Relaxed point defects in Ba2TiO4 (Pnma)

Each is one defect in a periodic cell, named by the atoms that it adds and removes. Nearby atoms may have rearranged, and its site needn't be the most stable one. Unless it was free, the lattice is the bulk crystal's, which may come from another functional.

One O vacancy (Ba16O31Ti8, charge +2), loosely relaxed in r2SCAN:
55
Lattice="7.6727 -6.0084 0 7.6727 6.0084 0 0 0 10.7181" pbc="T T T"
Ba 8.876 -4.536 0.702
O 9.064 -1.253 0.762
Ti 13.164 1.561 0.794
O 3.759 1.655 0.821
Ti 5.549 1.487 0.945
O 9.266 4.69 0.943
Ba 8.832 1.543 0.981
O 11.399 1.825 1.068
O 6.347 -2.957 1.37
O 6.231 3.086 1.46
O 13.746 0.101 1.692
Ba 11.545 -1.574 2.103
Ba 3.974 -1.55 2.158
O 6.001 0.233 2.2
Ba 7.77 -1.674 3.04
Ba 7.69 4.645 3.202
O 8.76 2.335 3.51
O 9.973 -3.193 3.607
O 2.515 -0.194 3.956
O 10.205 -0.118 3.992
Ba 12.642 1.296 4.378
O 7.589 -4.787 4.469
Ti 9.383 -4.65 4.507
O 13.041 -1.764 4.475
Ba 4.991 1.568 4.502
O 5.358 -2.021 4.659
Ti 9.148 1.114 4.73
O 7.596 0.083 5.312
Ti 6.282 -1.174 5.982
O 10.057 1.866 6.116
O 2.305 1.544 6.227
Ti 5.839 4.473 6.228
Ba 2.634 -1.476 6.3
Ba 10.039 -1.766 6.429
O 7.635 4.401 6.468
O 12.832 0.081 6.761
O 5.113 -0.152 6.858
O 7.142 -2.272 7.088
O 5.124 3.04 7.077
Ba 7.61 -4.788 7.482
Ba 7.558 1.731 7.693
O 9.209 -0.226 8.644
Ba 11.359 1.384 8.578
Ba 3.811 1.333 8.683
O 1.5 -0.135 9.071
O 9.363 -3.08 9.172
O 9.142 2.899 9.336
Ba 6.575 -1.577 9.669
O 6.092 -4.647 9.779
O 3.987 -1.537 9.754
Ti 9.844 -1.455 9.83
Ti 2.194 -1.558 9.948
O 11.617 -1.159 9.974
O 6.277 1.152 10.003
Ba 6.492 4.599 10.014

One Ba vacancy (Ba15O32Ti8, charge -2), loosely relaxed in r2SCAN:
55
Lattice="7.6727 -6.0084 0 7.6727 6.0084 0 0 0 10.7181" pbc="T T T"
Ba 8.81 1.5 0.749
Ba 8.806 -4.508 0.842
O 3.713 1.51 0.779
Ti 5.529 1.501 0.764
O 11.379 1.516 0.813
O 9.161 -1.453 0.91
Ti 13.187 1.502 0.882
O 9.161 4.477 0.908
O 6.263 -0.018 1.423
O 6.273 3.021 1.416
O 6.202 -3.019 1.667
O 13.862 0.015 1.678
Ba 11.597 -1.617 2.159
Ba 3.925 -1.392 2.159
Ba 7.667 -1.328 3.26
Ba 7.664 4.335 3.262
O 9.828 -2.972 3.644
O 2.154 -0.03 3.64
O 10.16 -0.011 3.744
O 10.161 3.017 3.748
O 7.71 1.502 4.341
Ti 9.355 -4.506 4.482
Ti 9.478 1.502 4.49
O 5.245 -1.661 4.586
O 12.916 -1.346 4.586
Ba 12.716 1.498 4.611
O 7.561 -4.506 4.663
Ba 10.419 -1.604 5.979
Ba 2.747 -1.387 5.98
Ti 6.014 -1.51 6.242
O 7.825 -1.389 6.158
O 2.358 1.503 6.19
O 10.097 1.501 6.23
O 7.824 4.394 6.157
Ti 6.014 4.517 6.241
O 5.462 -3.025 7.076
O 13.134 0.024 7.073
O 5.34 -0.174 7.249
Ba 7.557 1.5 7.323
O 5.344 3.181 7.252
Ba 7.664 -4.507 7.504
Ba 3.753 1.505 8.56
Ba 11.439 1.505 8.608
O 9.049 0.012 9.141
O 9.043 2.998 9.144
O 9.102 -2.981 9.174
O 1.438 -0.019 9.167
Ba 6.451 -1.485 9.812
O 6.137 1.493 9.769
Ba 6.448 4.5 9.815
O 6.204 -4.517 9.901
O 3.907 -1.592 9.886
Ti 2.102 -1.537 9.913
Ti 9.773 -1.461 9.915
O 11.577 -1.413 9.887

One Ti vacancy (Ba16O32Ti7, charge -4), loosely relaxed in r2SCAN:
55
Lattice="7.6727 -6.0084 0 7.6727 6.0084 0 0 0 10.7181" pbc="T T T"
O 9.104 -1.448 0.813
Ti 5.574 1.488 0.844
Ba 8.873 1.499 0.804
Ti 13.274 1.497 0.799
O 9.108 4.498 0.816
O 11.456 1.502 0.895
O 3.78 1.512 0.955
O 6.257 -2.993 1.537
O 6.305 3.006 1.531
O 6.272 -0.018 1.578
O 13.921 -0.016 1.556
Ba 3.889 -1.564 2.08
Ba 11.562 -1.455 2.077
Ba 8.99 -4.515 2.29
Ba 7.7 -1.479 3.302
Ba 7.698 4.459 3.298
O 9.906 0.06 3.62
O 9.907 2.937 3.605
O 10.242 -2.848 3.683
O 2.571 -0.16 3.692
O 7.315 -4.48 4.376
O 5.255 -1.525 4.522
O 12.929 -1.5 4.524
Ti 9.281 1.504 4.514
Ba 4.491 1.504 4.575
O 7.471 1.516 4.558
Ba 12.627 1.508 4.58
Ba 10.297 -1.836 5.988
Ba 2.624 -1.156 5.998
O 7.77 -1.433 6.144
O 7.769 4.479 6.137
Ti 5.965 -1.497 6.21
O 10.011 1.513 6.199
Ti 5.964 4.511 6.214
O 2.681 1.514 6.407
Ba 7.817 -4.5 7.045
O 5.376 -3.014 6.993
O 13.03 0.024 6.974
O 5.328 -0.065 7.101
O 5.353 3.086 7.135
Ba 7.577 1.497 7.45
Ba 11.445 1.516 8.521
Ba 3.695 1.513 8.703
O 9.103 -2.812 8.845
O 1.448 -0.184 8.83
O 9.173 0.072 9.156
O 9.14 2.944 9.175
O 6.127 -4.531 9.781
Ti 2.133 -1.511 9.838
Ti 9.808 -1.484 9.836
O 6.201 1.442 9.844
Ba 6.557 -1.602 9.911
O 3.951 -1.524 9.88
O 11.627 -1.512 9.886
Ba 6.559 4.62 9.905

One Ti vacancy (Ba16O32Ti7, charge -3, atomic moments summing to 0.8 μB), loosely relaxed in r2SCAN:
55
Lattice="7.6727 -6.0084 0 7.6727 6.0084 0 0 0 10.7181" pbc="T T T"
O 9.132 -1.493 0.822
Ti 5.598 1.473 0.829
Ba 8.887 1.468 0.805
Ti 13.277 1.467 0.816
O 9.133 4.593 0.819
O 11.46 1.463 0.888
O 3.795 1.521 0.963
O 6.266 -3.023 1.542
O 6.341 2.993 1.494
O 6.284 -0.03 1.57
O 13.936 -0.011 1.636
Ba 9.031 -4.571 1.996
Ba 3.906 -1.562 2.084
Ba 11.558 -1.486 2.096
Ba 7.718 -1.517 3.292
Ba 7.727 4.401 3.271
O 2.466 -0.141 3.637
O 9.969 2.896 3.594
O 10.061 -2.916 3.656
O 9.958 0.031 3.676
O 7.409 -4.23 4.304
O 5.213 -1.564 4.536
O 12.888 -1.507 4.505
Ti 9.299 1.492 4.52
Ba 4.435 1.498 4.551
O 7.493 1.549 4.553
Ba 12.573 1.544 4.675
Ba 10.248 -1.82 6.028
Ba 2.591 -1.139 5.987
O 7.738 4.562 6.094
Ti 5.944 -1.479 6.215
O 7.747 -1.373 6.171
O 10.068 1.55 6.191
Ti 5.935 4.526 6.191
O 2.627 1.547 6.393
O 12.999 0.057 6.922
O 5.41 -3.011 7.019
O 5.27 -0.035 7.052
O 5.352 3.104 7.13
Ba 7.79 -4.501 7.249
Ba 7.575 1.485 7.441
Ba 11.45 1.535 8.567
Ba 3.723 1.514 8.694
O 1.496 -0.173 8.821
O 9.123 -2.826 8.857
O 9.189 0.061 9.164
O 9.104 2.951 9.208
O 6.157 -4.587 9.802
Ti 2.145 -1.509 9.842
Ti 9.83 -1.494 9.848
O 6.213 1.397 9.832
O 3.962 -1.575 9.894
Ba 6.573 -1.6 9.937
O 11.646 -1.526 9.922
Ba 6.572 4.579 9.928

One interstitial O atom (Ba16O33Ti8, charge -2), loosely relaxed in r2SCAN:
57
Lattice="7.6727 -6.0084 0 7.6727 6.0084 0 0 0 10.7181" pbc="T T T"
O 1.501 -1.111 0.82
Ba 8.837 1.389 0.764
Ti 13.317 1.443 0.906
Ti 5.488 1.474 0.88
O 11.511 1.558 0.894
Ba 9.272 -4.327 0.97
O 9.34 -1.267 0.954
O 6.371 -2.991 1.468
O 6.494 0.075 1.504
O 6.351 2.951 1.499
O 3.963 1.008 1.776
Ba 3.927 -1.589 2.065
O 13.746 0.153 2.107
Ba 11.609 -1.51 2.262
Ba 7.806 -1.434 3.225
Ba 7.779 4.453 3.192
O 9.86 -3.161 3.411
O 10.057 2.937 3.678
O 2.293 -0.044 4.042
O 10.168 -0.013 3.982
Ba 4.962 1.397 4.35
O 5.376 -1.655 4.442
O 7.588 1.425 4.422
Ba 12.715 1.556 4.473
O 5.296 4.051 4.543
Ti 9.329 -4.432 4.579
Ti 9.38 1.513 4.571
O 7.541 -4.321 4.736
O 7.819 4.641 5.989
O 10.099 -4.063 6.192
Ba 2.649 -1.517 6.237
Ti 5.976 -1.477 6.172
Ti 6.037 4.484 6.154
O 7.759 -1.247 6.287
O 9.963 1.693 6.305
Ba 10.374 -1.369 6.393
O 13.002 0.08 6.64
O 5.143 0.03 6.75
O 5.377 -2.913 7.099
O 5.622 3.173 7.336
Ba 7.595 -4.541 7.529
Ba 7.586 1.375 7.566
Ba 3.745 1.571 8.476
O 1.716 -0.155 8.652
Ba 11.444 1.572 8.66
O 11.378 -1.014 8.83
O 8.959 -2.95 9.234
O 8.927 -0.084 9.303
O 9.018 2.976 9.257
Ti 2.091 -1.479 9.842
O 5.95 1.26 9.818
Ba 6.032 4.301 9.784
O 3.888 -1.67 9.928
Ti 9.972 -1.585 9.919
O 13.881 1.066 9.92
Ba 6.614 -1.454 9.958
O 11.402 -2.864 10.698

One interstitial O atom (Ba16O33Ti8, charge -1, atomic moments summing to 0.9 μB), loosely relaxed in r2SCAN:
57
Lattice="7.6727 -6.0084 0 7.6727 6.0084 0 0 0 10.7181" pbc="T T T"
O 1.457 -1.067 0.805
O 11.455 1.097 0.771
Ba 8.854 1.353 0.823
O 9.199 -1.391 0.93
Ti 5.539 1.436 0.885
Ti 13.241 1.371 0.902
Ba 9.045 -4.373 0.95
O 6.12 -3.011 1.531
O 3.846 1.155 1.459
O 6.335 2.961 1.492
O 6.394 0.053 1.684
Ba 3.889 -1.456 2.124
O 13.807 0.155 2.111
Ba 11.582 -1.469 2.231
Ba 7.772 4.42 3.211
Ba 7.747 -1.534 3.285
O 9.922 -3.145 3.436
O 10.047 2.879 3.515
O 10.067 -0.028 3.932
O 2.321 -0.036 3.973
Ba 5.01 1.457 4.372
Ba 12.737 1.555 4.435
Ti 9.388 1.546 4.54
O 7.589 1.601 4.496
Ti 9.354 -4.434 4.552
O 5.301 -1.725 4.568
O 5.266 4.115 4.578
O 7.568 -4.216 4.678
O 7.818 4.843 5.993
Ba 2.668 -1.445 6.242
O 7.784 -1.184 6.207
O 10.05 1.768 6.247
O 2.459 1.907 6.174
Ti 6.051 4.545 6.18
Ti 5.999 -1.459 6.252
Ba 10.378 -1.401 6.258
O 12.957 0.112 6.695
O 5.188 0.084 6.775
O 5.528 -2.817 7.356
O 5.745 3.206 7.353
Ba 7.642 -4.577 7.516
Ba 7.631 1.389 7.531
Ba 3.803 1.674 8.473
Ba 11.479 1.496 8.643
O 1.872 -0.177 8.66
O 11.403 -1.279 8.799
O 9.045 -0.034 9.243
O 8.896 -2.97 9.27
O 8.885 3.011 9.327
O 6.007 1.183 9.848
Ba 6.293 4.323 9.835
Ti 9.847 -1.562 9.909
Ti 2.115 -1.516 9.875
O 6.298 -4.931 9.962
Ba 6.491 -1.557 9.96
O 3.864 -1.95 10.056
O 11.502 -2.583 10.534

One interstitial O atom (Ba16O33Ti8, charge -3, atomic moments summing to 0.6 μB), loosely relaxed in r2SCAN:
57
Lattice="7.6727 -6.0084 0 7.6727 6.0084 0 0 0 10.7181" pbc="T T T"
O 11.455 -2.866 0.017
Ba 8.741 1.375 0.717
O 1.529 -1.096 0.79
O 11.468 1.271 0.808
O 9.282 -1.334 0.94
Ti 13.27 1.417 0.918
Ti 5.379 1.53 0.853
Ba 9.401 -4.343 1.056
O 6.384 0.052 1.422
O 6.366 3.028 1.36
O 6.156 -2.953 1.498
Ba 3.922 -1.422 2.087
O 4.054 1.244 2.145
Ba 11.602 -1.486 2.239
O 13.755 0.226 2.201
Ba 7.76 4.414 3.111
Ba 7.737 -1.391 3.194
O 9.797 -3.033 3.523
O 10.084 2.951 3.641
O 2.145 0.002 3.945
O 10.167 0.012 3.975
O 7.605 1.458 4.375
O 5.323 -1.623 4.508
Ba 4.977 1.476 4.54
Ba 12.72 1.57 4.473
O 5.296 4.137 4.501
Ti 9.275 -4.39 4.588
Ti 9.4 1.543 4.553
O 7.505 -4.196 4.845
O 7.837 4.627 5.939
Ti 6.058 4.504 6.113
Ba 2.67 -1.468 6.177
Ti 6.01 -1.507 6.219
O 2.456 1.862 6.183
Ba 10.383 -1.419 6.33
O 7.79 -1.207 6.258
O 9.996 1.732 6.285
O 13.032 0.076 6.679
O 5.194 -0.03 6.873
O 5.455 -2.947 7.161
O 5.615 3.121 7.195
Ba 7.63 -4.592 7.589
Ba 7.61 1.372 7.569
O 1.823 -0.267 8.52
Ba 3.78 1.581 8.512
Ba 11.454 1.508 8.665
O 11.363 -1.124 8.763
O 8.982 -3 9.245
O 8.949 -0.117 9.276
O 8.97 2.971 9.281
Ba 6.064 4.252 9.728
Ti 2.145 -1.512 9.822
O 6.061 1.344 9.773
O 3.898 -1.939 9.926
Ti 9.96 -1.609 9.905
Ba 6.56 -1.446 9.958
O 13.922 1.036 9.959

One interstitial Ti atom (Ba16O32Ti9, charge +4), loosely relaxed in r2SCAN:
57
Lattice="7.6727 -6.0084 0 7.6727 6.0084 0 0 0 10.7181" pbc="T T T"
Ba 8.501 -4.864 0.546
O 3.619 1.114 0.707
Ti 13.177 1.568 0.705
Ba 8.863 1.678 0.726
Ti 5.568 1.289 0.766
O 11.38 1.434 0.76
O 9.059 4.476 0.779
O 9.399 -2.261 0.992
Ti 11.093 -3.223 1.399
O 6.132 -2.897 1.362
O 6.514 0.032 1.505
O 13.897 0.114 1.554
O 5.274 2.795 1.862
Ba 3.859 -1.569 2.115
Ba 11.571 -0.619 2.502
O 10.442 -3.335 3.138
Ba 7.679 -1.719 3.153
Ba 7.666 4.511 3.286
O 10.254 2.72 3.586
O 2.253 -0.156 3.836
O 9.611 -0.15 3.96
Ti 9.473 -4.505 4.33
O 7.704 -4.235 4.322
O 5.36 -1.565 4.462
O 12.864 -1.397 4.59
Ti 9.302 1.544 4.561
Ba 5.075 1.673 4.631
O 7.576 2.086 4.623
Ba 12.708 1.738 4.822
O 2.479 1.8 5.982
O 7.747 4.998 6.109
Ba 2.591 -1.457 6.176
Ti 5.98 -1.365 6.174
O 10.078 1.582 6.22
Ti 5.983 4.637 6.246
Ba 10.271 -1.362 6.323
O 7.752 -1.145 6.368
O 5.168 0.082 6.874
O 5.436 -2.874 7.04
O 12.915 0.012 7.141
O 5.529 3.152 7.207
Ba 7.688 -4.496 7.317
Ba 7.64 1.452 7.504
Ba 3.778 1.504 8.472
Ba 11.429 1.686 8.565
O 9.219 -2.903 8.906
O 1.515 -0.022 8.972
O 9.09 3.043 9.033
O 9.333 -0.064 9.439
Ba 6.485 -1.679 9.642
Ba 6.369 4.495 9.606
O 6.229 -4.514 9.742
O 3.947 -1.596 9.815
Ti 2.14 -1.511 9.808
O 6.296 1.683 9.93
Ti 9.875 -1.68 10
O 11.624 -2.149 10.478

One interstitial Ti atom (Ba16O32Ti9, charge +3, atomic moments summing to 0.9 μB), loosely relaxed in r2SCAN:
57
Lattice="7.6727 -6.0084 0 7.6727 6.0084 0 0 0 10.7181" pbc="T T T"
Ba 8.576 -4.857 0.538
O 3.687 1.029 0.671
O 11.403 1.326 0.715
Ba 8.867 1.621 0.712
Ti 13.195 1.558 0.72
Ti 5.556 1.352 0.811
O 9.036 4.445 0.77
O 9.322 -2.131 0.939
Ti 11.027 -3.195 1.361
O 6.071 -2.9 1.435
O 6.5 0.052 1.552
O 13.96 0.118 1.552
O 5.326 2.865 1.876
Ba 3.853 -1.509 2.111
Ba 11.647 -0.691 2.506
O 10.352 -3.342 3.139
Ba 7.688 -1.691 3.163
Ba 7.666 4.451 3.271
O 10.214 2.75 3.572
O 2.215 -0.16 3.847
O 9.67 -0.147 3.963
Ti 9.444 -4.5 4.345
O 7.675 -4.204 4.397
O 5.335 -1.546 4.469
O 12.878 -1.432 4.621
Ti 9.313 1.54 4.558
Ba 5.059 1.684 4.597
O 7.573 2.034 4.637
Ba 12.703 1.755 4.793
O 2.489 1.799 5.986
O 7.762 4.982 6.111
Ba 2.601 -1.435 6.189
Ti 5.981 -1.361 6.172
O 10.091 1.602 6.216
Ba 10.276 -1.369 6.33
O 7.759 -1.137 6.309
Ti 5.998 4.638 6.268
O 5.169 0.084 6.881
O 5.439 -2.877 7.022
O 12.926 0.03 7.134
O 5.539 3.161 7.232
Ba 7.684 -4.488 7.333
Ba 7.634 1.445 7.503
Ba 3.796 1.519 8.509
Ba 11.445 1.69 8.572
O 9.191 -2.895 8.87
O 1.548 -0.037 8.956
O 9.074 3.033 9.014
O 9.336 -0.036 9.342
Ba 6.467 -1.631 9.746
Ba 6.367 4.451 9.679
O 6.266 -4.46 9.766
O 3.929 -1.715 9.81
Ti 2.131 -1.54 9.805
O 6.313 1.686 9.94
Ti 9.848 -1.653 9.952
O 11.582 -2.172 10.378

O in place of one Ba atom (Ba15O33Ti8, charge -2), relaxed in r2SCAN:
56
Lattice="7.6727 -6.0084 0 7.6727 6.0084 0 0 0 10.7181" pbc="T T T"
Ba 8.773 -4.386 0.814
Ti 5.489 1.551 0.771
Ba 8.776 1.612 0.805
O 3.681 1.73 0.753
O 11.332 1.921 0.762
O 9.133 -1.523 0.926
Ti 13.104 1.571 0.901
O 9.105 4.528 0.926
O 6.122 -0.034 1.397
O 6.257 3.073 1.396
O 6.244 -3.038 1.708
O 13.578 0.071 1.814
Ba 11.553 -1.728 2.221
Ba 3.892 -1.458 2.171
Ba 7.626 -1.341 3.235
Ba 7.628 4.486 3.256
O 7.721 1.593 3.508
O 9.718 -3.057 3.66
O 2.258 -0.114 3.71
O 10.225 -0.018 3.839
O 10.177 2.932 3.838
Ti 9.341 -4.621 4.513
Ti 9.427 1.429 4.522
O 5.247 -1.692 4.578
O 12.857 -1.413 4.638
Ba 12.717 1.433 4.577
O 7.557 -4.879 4.651
O 7.535 0.91 4.822
Ba 10.381 -1.732 6.038
Ba 2.717 -1.559 6.031
O 7.783 4.093 6.084
O 7.799 -1.805 6.198
Ti 6.002 -1.563 6.24
O 2.332 1.456 6.22
O 10.033 1.479 6.263
Ti 6.003 4.465 6.263
O 5.292 -3.014 7.072
O 13.246 0.005 7.119
O 5.506 -0.182 7.301
O 5.236 3.211 7.311
Ba 7.629 -4.39 7.504
Ba 7.544 1.585 7.459
Ba 3.74 1.373 8.546
Ba 11.416 1.471 8.617
O 9.255 -2.949 9.13
O 9.122 3.048 9.141
O 1.285 0.015 9.193
O 8.939 0.025 9.219
Ba 6.401 -1.383 9.797
O 3.853 -1.241 9.85
O 6.119 1.529 9.791
Ba 6.385 4.591 9.814
Ti 2.063 -1.446 9.93
Ti 9.776 -1.408 9.944
O 6.202 -4.515 9.955
O 11.55 -1.065 9.974

O in place of one Ba atom (Ba15O33Ti8, charge -1, atomic moments summing to 0.9 μB), loosely relaxed in r2SCAN:
56
Lattice="7.6727 -6.0084 0 7.6727 6.0084 0 0 0 10.7181" pbc="T T T"
Ba 8.808 -4.405 0.749
O 11.342 1.937 0.743
Ti 5.535 1.554 0.813
Ba 8.814 1.616 0.783
O 3.727 1.719 0.795
O 9.143 -1.578 0.914
Ti 13.107 1.569 0.884
O 9.103 4.558 0.905
O 6.215 -0.001 1.492
O 6.308 3.06 1.462
O 6.245 -3.025 1.659
O 13.573 0.08 1.814
Ba 11.561 -1.73 2.212
Ba 3.902 -1.434 2.165
Ba 7.635 -1.535 3.227
Ba 7.615 4.598 3.231
O 7.45 1.542 3.596
O 9.797 -3.054 3.689
O 2.264 -0.129 3.731
O 10.049 -0.008 3.774
O 10.021 2.904 3.773
Ti 9.378 -4.615 4.514
Ti 9.355 1.432 4.532
O 7.573 -4.793 4.602
O 5.204 -1.707 4.58
Ba 12.706 1.424 4.608
O 12.821 -1.375 4.651
O 7.347 0.989 4.855
Ba 2.687 -1.536 6.037
O 7.779 4.014 6.008
O 7.794 -1.699 6.096
Ba 10.395 -1.747 6.068
Ti 5.984 -1.549 6.233
O 2.336 1.438 6.23
O 10.032 1.442 6.213
Ti 6.011 4.442 6.252
O 5.322 -3.025 7.062
O 13.309 -0.014 7.122
O 5.501 -0.179 7.307
O 5.26 3.194 7.313
Ba 7.646 -4.376 7.502
Ba 7.549 1.578 7.546
Ba 3.771 1.384 8.573
Ba 11.451 1.444 8.607
O 9.285 -2.941 9.085
O 1.314 0.003 9.149
O 9.188 3.038 9.125
O 8.954 0.028 9.229
O 6.162 1.533 9.831
Ba 6.391 4.606 9.821
O 6.212 -4.527 9.943
Ti 2.093 -1.439 9.922
Ba 6.421 -1.401 9.852
Ti 9.792 -1.416 9.938
O 3.881 -1.198 9.914
O 11.563 -1.065 9.985

O in place of one Ba atom (Ba15O33Ti8, charge -3, atomic moments summing to 0.9 μB), loosely relaxed in r2SCAN:
56
Lattice="7.6727 -6.0084 0 7.6727 6.0084 0 0 0 10.7181" pbc="T T T"
Ba 8.75 1.617 0.702
O 3.639 1.773 0.723
Ti 5.442 1.568 0.775
O 11.335 1.894 0.787
Ba 8.758 -4.359 0.88
O 9.112 -1.486 0.908
Ti 13.114 1.575 0.887
O 9.086 4.448 0.907
O 6.032 -0.035 1.399
O 6.155 3.111 1.396
O 6.254 -3.044 1.707
O 13.646 0.038 1.703
Ba 11.53 -1.685 2.225
Ba 3.871 -1.512 2.209
Ba 7.618 -1.213 3.223
O 8.036 1.624 3.153
Ba 7.641 4.371 3.262
O 9.666 -3.065 3.635
O 2.217 -0.099 3.656
O 10.326 -0.036 3.906
O 10.271 2.956 3.974
Ti 9.309 -4.63 4.51
Ti 9.399 1.395 4.507
O 5.295 -1.64 4.581
O 12.88 -1.442 4.612
Ba 12.673 1.459 4.639
O 7.535 -4.906 4.674
O 7.686 0.698 5.084
Ba 10.334 -1.686 6.038
Ba 2.72 -1.61 6.078
O 7.763 4.121 6.124
O 2.327 1.441 6.212
O 7.796 -1.959 6.298
Ti 6.034 -1.543 6.252
O 10.05 1.487 6.291
Ti 5.977 4.467 6.257
O 5.243 -2.99 7.037
O 13.199 0.015 7.091
O 5.192 3.216 7.295
O 5.533 -0.201 7.371
Ba 7.549 1.619 7.45
Ba 7.613 -4.405 7.5
Ba 3.734 1.387 8.538
Ba 11.406 1.456 8.578
O 9.198 3.103 9.047
O 9.246 -2.97 9.151
O 1.257 0.043 9.238
O 8.933 -0.008 9.162
Ba 6.39 -1.375 9.794
O 6.124 1.562 9.809
O 6.173 -4.46 9.923
Ti 2.07 -1.419 9.928
Ti 9.769 -1.419 9.928
O 3.855 -1.178 9.89
O 11.541 -1.063 9.948
Ba 6.38 4.619 9.866

O in place of one Ti atom (Ba16O33Ti7, charge +2), loosely relaxed in r2SCAN:
56
Lattice="7.6727 -6.0084 0 7.6727 6.0084 0 0 0 10.7181" pbc="T T T"
Ba 8.847 1.503 0.721
Ba 8.846 -4.502 0.773
O 9.164 -1.567 0.857
O 3.734 1.497 0.908
Ti 5.541 1.505 0.866
O 11.436 1.481 0.936
Ti 13.245 1.505 0.87
O 9.165 4.591 0.864
O 6.238 0.009 1.617
O 6.235 3.016 1.593
O 6.243 -3.013 1.652
O 13.934 0.027 1.66
Ba 3.952 -1.552 2.076
Ba 11.629 -1.427 2.069
Ba 7.726 -1.442 3.244
Ba 7.73 4.444 3.245
O 9.984 -3.333 3.83
O 10.069 -0.033 3.816
O 10.077 3.036 3.815
O 2.343 0.256 3.914
O 8.03 -4.542 4.377
O 5.292 -1.519 4.437
O 12.976 -1.477 4.435
O 9.447 -4.518 4.49
O 7.57 1.51 4.468
Ti 9.367 1.504 4.517
Ba 4.998 1.502 4.566
Ba 12.586 1.504 4.598
O 2.232 1.537 5.914
Ti 5.89 -1.501 6.16
O 7.699 -1.52 6.197
O 9.996 1.503 6.237
Ti 5.889 4.504 6.164
O 7.697 4.513 6.231
Ba 2.572 -1.606 6.329
Ba 10.244 -1.392 6.323
O 5.234 -3.034 6.882
O 5.162 -0.002 6.893
O 12.902 0.027 6.885
O 5.153 3.005 6.884
Ba 7.565 -4.509 7.481
Ba 7.562 1.509 7.473
Ba 3.822 1.506 8.663
Ba 11.464 1.508 8.655
O 9.226 -2.982 8.982
O 1.567 -0.023 8.979
O 9.15 -0.027 9.081
O 9.142 3.031 9.103
O 6.25 -4.509 9.873
O 3.973 -1.574 9.911
Ti 2.169 -1.489 9.879
Ti 9.84 -1.513 9.869
O 11.645 -1.455 9.897
O 6.201 1.489 9.868
Ba 6.542 -1.495 9.976
Ba 6.547 4.512 9.975

O in place of one Ti atom (Ba16O33Ti7, charge -4), loosely relaxed in r2SCAN:
56
Lattice="7.6727 -6.0084 0 7.6727 6.0084 0 0 0 10.7181" pbc="T T T"
O 9.157 -1.438 0.84
O 3.761 1.121 0.757
Ti 5.539 1.449 0.817
Ba 8.88 1.458 0.779
Ti 13.349 1.498 0.8
O 9.097 4.419 0.79
O 11.527 1.385 0.868
O 6.267 -2.929 1.451
O 6.148 3.052 1.455
O 14.081 0.054 1.615
O 6.297 0.078 1.696
Ba 3.868 -1.581 2.056
Ba 11.646 -1.307 2.081
Ba 9.21 -4.499 2.153
Ba 7.732 4.341 3.25
Ba 7.58 -1.506 3.286
O 9.931 2.662 3.339
O 10.821 -3.096 3.479
O 2.348 -0.345 3.645
O 9.827 -0.133 3.815
O 7.018 -3.892 4.545
O 12.951 -1.179 4.529
Ti 9.247 1.454 4.484
O 7.457 1.666 4.53
O 8.471 -3.66 4.578
O 5.14 -1.46 4.636
Ba 4.7 1.36 4.607
Ba 12.419 1.5 4.793
Ba 10.234 -2.083 5.777
Ba 2.625 -1.14 6.053
O 10.049 1.741 6.125
O 7.752 4.701 6.083
O 7.779 -1.168 6.18
Ti 5.957 4.583 6.2
Ti 6.006 -1.505 6.271
O 2.781 1.391 6.421
O 5.415 3.037 6.983
O 13.031 0.027 7.088
Ba 7.852 -4.554 7.16
O 5.535 -3.012 7.159
O 5.369 -0.145 7.256
Ba 7.617 1.43 7.453
Ba 11.47 1.559 8.597
Ba 3.759 1.561 8.684
O 1.549 -0.188 8.828
O 9.049 -2.837 8.886
O 9.056 2.946 9.132
O 9.275 0.059 9.163
O 6.192 -4.607 9.786
Ti 2.139 -1.569 9.824
Ba 6.526 -1.632 9.781
O 3.94 -1.817 9.866
O 11.64 -1.696 9.902
Ti 9.827 -1.525 9.853
O 6.274 1.35 9.863
Ba 6.575 4.602 9.927

O in place of one Ti atom (Ba16O33Ti7, charge +1, atomic moments summing to 0.8 μB), loosely relaxed in r2SCAN:
56
Lattice="7.6727 -6.0084 0 7.6727 6.0084 0 0 0 10.7181" pbc="T T T"
Ba 8.823 -4.589 0.811
O 3.741 1.222 0.843
O 11.379 1.184 0.788
Ba 8.842 1.412 0.783
Ti 13.17 1.417 0.822
O 9.11 4.686 0.803
O 9.114 -1.445 0.882
Ti 5.54 1.431 0.895
O 6.047 -3.044 1.621
O 6.129 2.985 1.628
O 6.271 -0.009 1.706
O 13.846 -0.021 1.671
Ba 3.888 -1.425 2.09
Ba 11.565 -1.448 2.122
Ba 7.711 -1.568 3.244
Ba 7.681 4.489 3.229
O 7.976 -4.494 3.533
O 10.032 3.043 3.672
O 9.99 -3.297 3.832
O 9.959 0.009 3.848
O 2.313 0.32 3.869
O 9.227 -4.494 4.246
O 5.229 -1.558 4.504
Ti 9.323 1.598 4.531
O 12.848 -1.675 4.571
Ba 12.566 1.63 4.6
O 7.534 1.748 4.637
Ba 4.905 1.588 4.68
O 7.726 5.087 5.976
O 7.746 -1.469 6.108
Ti 5.938 -1.481 6.19
Ba 10.304 -1.394 6.225
O 10.051 1.689 6.203
Ti 5.981 4.611 6.199
Ba 2.558 -1.307 6.258
O 2.659 1.798 6.42
O 12.805 0.066 6.839
O 5.401 -3.023 6.958
O 5.243 0.005 6.975
O 5.653 3.184 7.266
Ba 7.708 -4.493 7.438
Ba 7.638 1.394 7.516
Ba 11.469 1.581 8.596
Ba 3.878 1.606 8.691
O 1.732 -0.121 8.813
O 9.319 -0.1 8.988
O 9.045 -3.054 9.22
O 9.038 2.976 9.19
O 6.258 -4.623 9.861
Ti 9.829 -1.574 9.915
Ti 2.169 -1.547 9.853
O 6.262 1.361 9.93
Ba 6.494 4.391 9.931
O 3.952 -1.851 9.967
O 11.615 -1.837 9.988
Ba 6.507 -1.591 10
